Relaxed surfaces of Zn4BeS5 (I-4m2)

Miller indices refer to the conventional cell with roughly a = 3.8 Å, c = 26.9 Å. A slab's termination, or an adsorbate's site, needn't be the most stable one. Unless it was free, the lattice is the bulk crystal's, which may come from another functional.

A (118) slab (10 Be, 50 S and 40 Zn atoms), relaxed in r2SCAN with the first 38 atoms held:
100
Lattice="10.5393 0 0 2.6348 16.9795 0 0 0 24.2691" pbc="T T F"
S 3.952 10.379 10.407
S 9.222 10.379 10.407
Zn 5.27 8.47 10.577
Zn 10.539 8.47 10.577
S 3.952 6.569 10.752
S 9.222 6.569 10.752
Zn 5.27 4.667 10.927
Zn 10.539 4.667 10.927
S 3.952 2.766 11.102
S 9.222 2.766 11.102
Zn 5.27 0.864 11.277
Zn 10.539 0.864 11.277
S 6.587 15.942 11.452
S 11.857 15.942 11.452
Zn 2.635 14.041 11.626
Zn 7.904 14.041 11.626
S 6.587 12.132 11.796
S 11.857 12.132 11.796
Be 2.635 10.438 12.135
Be 7.904 10.438 12.135
S 6.587 8.743 12.473
S 11.857 8.743 12.473
Zn 2.635 6.835 12.643
Zn 7.904 6.835 12.643
S 1.317 4.933 12.818
S 6.587 4.933 12.818
Zn 2.635 3.032 12.993
Zn 7.904 3.032 12.993
S 1.317 1.13 13.167
S 6.587 1.13 13.167
Zn 5.27 16.208 13.342
Zn 10.539 16.208 13.342
S 3.952 14.307 13.517
S 9.222 14.307 13.517
Zn 5.27 12.405 13.692
Zn 10.539 12.405 13.692
S 3.952 10.497 13.862
S 9.222 10.497 13.862
S 9.162 6.177 6.703
S 3.829 2.132 7.12
S 9.164 2.253 7.177
Zn 10.046 4.348 7.422
S 6.664 15.267 7.664
S 11.964 15.333 7.675
Zn 5.338 3.476 7.804
Zn 4.939 0.291 7.925
Zn 10.205 0.41 7.909
S 6.425 12.013 8.31
S 11.692 12.033 8.301
S 11.695 8.293 8.531
Be 2.289 13.696 8.511
Be 7.565 13.662 8.524
Zn 8.125 6.679 8.58
S 6.444 8.233 8.591
Zn 7.514 10.144 8.901
Zn 2.266 10.185 8.911
S 1.321 4.443 8.961
Zn 8.004 2.563 9.131
S 6.686 4.534 9.071
Zn 2.635 2.546 9.156
Zn 2.25 6.515 9.237
S 1.378 0.616 9.402
S 6.638 0.645 9.391
Zn 5.286 15.64 9.496
Zn 10.57 15.662 9.487
S 3.952 13.759 9.743
S 9.229 13.77 9.749
Be 5.254 12.055 10.045
Be 10.528 12.054 10.05
Be 5.258 8.83 14.216
Be 10.525 8.811 14.226
S 3.959 7.117 14.516
S 9.222 7.106 14.53
Zn 5.29 5.233 14.768
Zn 10.564 5.216 14.785
S 4.014 3.278 14.865
S 9.27 3.253 14.883
Zn 7.52 14.367 15.03
Zn 5.271 1.349 15.113
Zn 10.637 1.333 15.136
S 11.956 16.34 15.199
S 6.588 16.436 15.308
Zn 2.241 10.709 15.372
Zn 7.539 10.711 15.354
S 6.421 12.594 15.74
S 11.717 12.628 15.678
Zn 2.856 14.186 15.689
Be 2.294 7.175 15.751
Be 7.559 7.217 15.752
S 11.697 8.834 15.961
S 6.42 8.869 15.966
Zn 7.571 3.608 16.347
Zn 2.3 3.481 16.358
Zn 7.974 0.42 16.467
S 1.431 5.54 16.589
S 6.657 5.61 16.609
Zn 4.773 16.526 16.847
S 1.257 1.642 17.092
S 6.464 1.764 17.149
S 3.894 14.695 17.564
